Relaxed surfaces of Fe3Ni20B6 (Fm-3m)

Miller indices refer to the conventional cell with roughly a = 10.4 Å. A slab's termination, or an adsorbate's site, needn't be the most stable one. Unless it was free, the lattice is the bulk crystal's, which may come from another functional.

A (111) slab (12 B, 6 Fe and 40 Ni atoms, net moment 26.5 μB), relaxed in RPBE:
58
Lattice="7.4676 0 0 -3.7338 6.4671 0 0 0 24.8989" pbc="T T F"
Ni -1.779 3.284 7.189
Ni 1.779 3.284 7.189
Ni 0 6.366 7.189
Ni 1.285 0.742 7.343
Ni 6.182 0.742 7.343
Ni 3.734 4.983 7.343
B 0 2.341 7.692
B -1.707 5.297 7.692
B 1.707 5.297 7.692
Fe 3.734 2.156 7.958
Ni 0 4.311 8.491
Fe 0 0 9.382
Ni 2.52 0.002 9.402
Ni 4.948 0.002 9.402
Ni 1.262 2.181 9.402
Ni 6.206 2.181 9.402
Ni 2.476 4.284 9.402
Ni 4.992 4.284 9.402
Ni 3.734 2.156 10.34
Fe 0 4.311 10.911
B 2.025 1.169 11.059
B 5.442 1.169 11.059
B 3.734 4.129 11.059
Ni 0 1.459 11.464
Ni -2.47 5.737 11.464
Ni 2.47 5.737 11.464
Ni 3.734 0.116 11.734
Ni 1.968 3.175 11.734
Ni 5.5 3.175 11.734
Ni 1.968 1.136 13.165
Ni 5.5 1.136 13.165
Ni 3.734 4.195 13.165
Ni 0 2.852 13.435
Ni -1.264 5.041 13.435
Ni 1.264 5.041 13.435
B 3.734 0.183 13.84
B 2.025 3.142 13.84
B 5.442 3.142 13.84
Fe 0 0 13.988
Ni 3.734 2.156 14.559
Ni 2.476 0.028 15.497
Ni 4.992 0.028 15.497
Ni 1.262 2.13 15.497
Ni 6.206 2.13 15.497
Fe 0 4.311 15.517
Ni 2.52 4.309 15.497
Ni 4.948 4.309 15.497
Ni 0 0 16.408
Fe 3.734 2.156 16.941
B 0 1.971 17.207
B -2.027 5.482 17.207
B 2.027 5.482 17.207
Ni -1.285 3.569 17.556
Ni 1.285 3.569 17.556
Ni 0 5.795 17.556
Ni 1.779 1.027 17.71
Ni 5.689 1.027 17.71
Ni 3.734 4.413 17.71

A (111) slab with H added as an adsorbate (12 B, 6 Fe, 1 H and 40 Ni atoms, net moment 26.1 μB), relaxed in RPBE with the first 39 atoms held:
59
Lattice="7.4676 0 0 -3.7338 6.4671 0 0 0 24.8989" pbc="T T F"
Ni -1.779 3.284 5.939
Ni 1.779 3.284 5.939
Ni 0 6.366 5.939
Ni 1.285 0.742 6.093
Ni 6.182 0.742 6.093
Ni 3.734 4.983 6.093
B 0 2.341 6.442
B -1.707 5.297 6.442
B 1.707 5.297 6.442
Fe 3.734 2.156 6.708
Ni 0 4.311 7.241
Fe 0 0 8.132
Ni 2.52 0.002 8.152
Ni 4.948 0.002 8.152
Ni 1.262 2.181 8.152
Ni 6.206 2.181 8.152
Ni 2.476 4.284 8.152
Ni 4.992 4.284 8.152
Ni 3.734 2.156 9.09
Fe 0 4.311 9.661
B 2.025 1.169 9.809
B 5.442 1.169 9.809
B 3.734 4.129 9.809
Ni 0 1.459 10.214
Ni -2.47 5.737 10.214
Ni 2.47 5.737 10.214
Ni 3.734 0.116 10.484
Ni 1.968 3.175 10.484
Ni 5.5 3.175 10.484
Ni 1.968 1.136 11.915
Ni 5.5 1.136 11.915
Ni 3.734 4.195 11.915
Ni 0 2.852 12.185
Ni -1.264 5.041 12.185
Ni 1.264 5.041 12.185
B 3.734 0.183 12.59
B 2.025 3.142 12.59
B 5.442 3.142 12.59
Fe 0 0 12.738
Ni 3.734 2.156 13.309
Ni 2.463 0.029 14.23
Ni 5.004 0.029 14.23
Ni 2.523 4.311 14.249
Ni 4.945 4.311 14.249
Ni 1.263 2.138 14.255
Ni 6.204 2.138 14.255
Fe 0 4.324 14.27
Ni 0 0.03 15.178
Fe 3.734 2.217 15.685
B -2.023 5.49 15.944
B 2.023 5.49 15.944
B 0 1.961 15.974
Ni -1.283 3.578 16.304
Ni 1.283 3.578 16.304
Ni 0 5.8 16.346
Ni 1.811 1.039 16.478
Ni 5.656 1.039 16.478
Ni 3.734 4.451 16.469
H 3.734 0.914 17.012

A (111) slab with H added as an adsorbate (12 B, 6 Fe, 1 H and 40 Ni atoms, net moment 26.2 μB), relaxed in RPBE with the first 39 atoms held:
59
Lattice="7.4676 0 0 -3.7338 6.4671 0 0 0 24.8989" pbc="T T F"
Ni -1.779 3.284 5.939
Ni 1.779 3.284 5.939
Ni 0 6.366 5.939
Ni 1.285 0.742 6.093
Ni 6.182 0.742 6.093
Ni 3.734 4.983 6.093
B 0 2.341 6.442
B -1.707 5.297 6.442
B 1.707 5.297 6.442
Fe 3.734 2.156 6.708
Ni 0 4.311 7.241
Fe 0 0 8.132
Ni 2.52 0.002 8.152
Ni 4.948 0.002 8.152
Ni 1.262 2.181 8.152
Ni 6.206 2.181 8.152
Ni 2.476 4.284 8.152
Ni 4.992 4.284 8.152
Ni 3.734 2.156 9.09
Fe 0 4.311 9.661
B 2.025 1.169 9.809
B 5.442 1.169 9.809
B 3.734 4.129 9.809
Ni 0 1.459 10.214
Ni -2.47 5.737 10.214
Ni 2.47 5.737 10.214
Ni 3.734 0.116 10.484
Ni 1.968 3.175 10.484
Ni 5.5 3.175 10.484
Ni 1.968 1.136 11.915
Ni 5.5 1.136 11.915
Ni 3.734 4.195 11.915
Ni 0 2.852 12.185
Ni -1.264 5.041 12.185
Ni 1.264 5.041 12.185
B 3.734 0.183 12.59
B 2.025 3.142 12.59
B 5.442 3.142 12.59
Fe 0 0 12.738
Ni 3.734 2.156 13.304
Ni 2.481 0.029 14.254
Ni 4.987 0.029 14.254
Ni 1.265 2.134 14.254
Ni 6.202 2.134 14.254
Fe 0 4.311 14.252
Ni 2.519 4.304 14.254
Ni 4.949 4.304 14.254
Ni 0 0 15.143
Fe 3.734 2.156 15.684
B 0 1.964 15.939
B -2.033 5.485 15.939
B 2.033 5.485 15.939
Ni -1.266 3.581 16.35
Ni 1.266 3.581 16.35
Ni 0 5.773 16.35
Ni 1.777 1.026 16.451
Ni 5.691 1.026 16.451
Ni 3.734 4.416 16.451
H 0 4.311 17.262

A (111) slab with OH added as an adsorbate (12 B, 6 Fe, 1 H, 40 Ni and 1 O atoms, net moment 26.2 μB), relaxed in RPBE with the first 39 atoms held:
60
Lattice="7.4676 0 0 -3.7338 6.4671 0 0 0 24.8989" pbc="T T F"
Ni -1.779 3.284 5.939
Ni 1.779 3.284 5.939
Ni 0 6.366 5.939
Ni 1.285 0.742 6.093
Ni 6.182 0.742 6.093
Ni 3.734 4.983 6.093
B 0 2.341 6.442
B -1.707 5.297 6.442
B 1.707 5.297 6.442
Fe 3.734 2.156 6.708
Ni 0 4.311 7.241
Fe 0 0 8.132
Ni 2.52 0.002 8.152
Ni 4.948 0.002 8.152
Ni 1.262 2.181 8.152
Ni 6.206 2.181 8.152
Ni 2.476 4.284 8.152
Ni 4.992 4.284 8.152
Ni 3.734 2.156 9.09
Fe 0 4.311 9.661
B 2.025 1.169 9.809
B 5.442 1.169 9.809
B 3.734 4.129 9.809
Ni 0 1.459 10.214
Ni -2.47 5.737 10.214
Ni 2.47 5.737 10.214
Ni 3.734 0.116 10.484
Ni 1.968 3.175 10.484
Ni 5.5 3.175 10.484
Ni 1.968 1.136 11.915
Ni 5.5 1.136 11.915
Ni 3.734 4.195 11.915
Ni 0 2.852 12.185
Ni -1.264 5.041 12.185
Ni 1.264 5.041 12.185
B 3.734 0.183 12.59
B 2.025 3.142 12.59
B 5.442 3.142 12.59
Fe 0 0 12.738
Ni 3.733 2.155 13.318
Ni 2.466 0.028 14.245
Ni 1.258 2.122 14.245
Ni 6.2 2.121 14.241
Ni 4.937 4.308 14.242
Ni 4.981 0.029 14.254
Fe -0.017 4.301 14.288
Ni 2.516 4.299 14.254
Ni 3.691 6.443 15.146
Fe 3.586 2.07 15.703
B -0.003 1.99 15.904
B -2.012 5.469 15.904
B 2.045 5.492 15.971
Ni 1.301 3.571 16.309
Ni 0.009 5.808 16.309
Ni -1.212 3.612 16.391
Ni 1.678 0.968 16.489
Ni 5.71 1.03 16.508
Ni 3.746 4.43 16.507
O 4.598 2.654 17.416
H 4.302 2.483 18.326

A (111) slab with OH added as an adsorbate (12 B, 6 Fe, 1 H, 40 Ni and 1 O atoms, net moment 26.3 μB), relaxed in RPBE with the first 39 atoms held:
60
Lattice="7.4676 0 0 -3.7338 6.4671 0 0 0 24.8989" pbc="T T F"
Ni -1.779 3.284 5.939
Ni 1.779 3.284 5.939
Ni 0 6.366 5.939
Ni 1.285 0.742 6.093
Ni 6.182 0.742 6.093
Ni 3.734 4.983 6.093
B 0 2.341 6.442
B -1.707 5.297 6.442
B 1.707 5.297 6.442
Fe 3.734 2.156 6.708
Ni 0 4.311 7.241
Fe 0 0 8.132
Ni 2.52 0.002 8.152
Ni 4.948 0.002 8.152
Ni 1.262 2.181 8.152
Ni 6.206 2.181 8.152
Ni 2.476 4.284 8.152
Ni 4.992 4.284 8.152
Ni 3.734 2.156 9.09
Fe 0 4.311 9.661
B 2.025 1.169 9.809
B 5.442 1.169 9.809
B 3.734 4.129 9.809
Ni 0 1.459 10.214
Ni -2.47 5.737 10.214
Ni 2.47 5.737 10.214
Ni 3.734 0.116 10.484
Ni 1.968 3.175 10.484
Ni 5.5 3.175 10.484
Ni 1.968 1.136 11.915
Ni 5.5 1.136 11.915
Ni 3.734 4.195 11.915
Ni 0 2.852 12.185
Ni -1.264 5.041 12.185
Ni 1.264 5.041 12.185
B 3.734 0.183 12.59
B 2.025 3.142 12.59
B 5.442 3.142 12.59
Fe 0 0 12.738
Ni 3.738 2.155 13.3
Ni 1.258 2.136 14.238
Ni 2.531 4.301 14.224
Ni 4.954 4.319 14.248
Ni 2.483 0.043 14.261
Ni 4.996 0.043 14.256
Ni 6.196 2.138 14.273
Fe -0.001 4.347 14.322
Ni 7.445 0.019 15.135
Fe 3.734 2.192 15.663
B -0.021 1.974 15.948
B 2.023 5.448 15.858
B -1.987 5.492 15.935
Ni -1.291 3.585 16.327
Ni 1.315 3.554 16.301
Ni 1.739 1.042 16.449
Ni 3.74 4.448 16.443
Ni -0.002 5.861 16.47
Ni 5.714 1.014 16.571
O 4.562 0.387 18.007
H 3.99 1.086 18.366
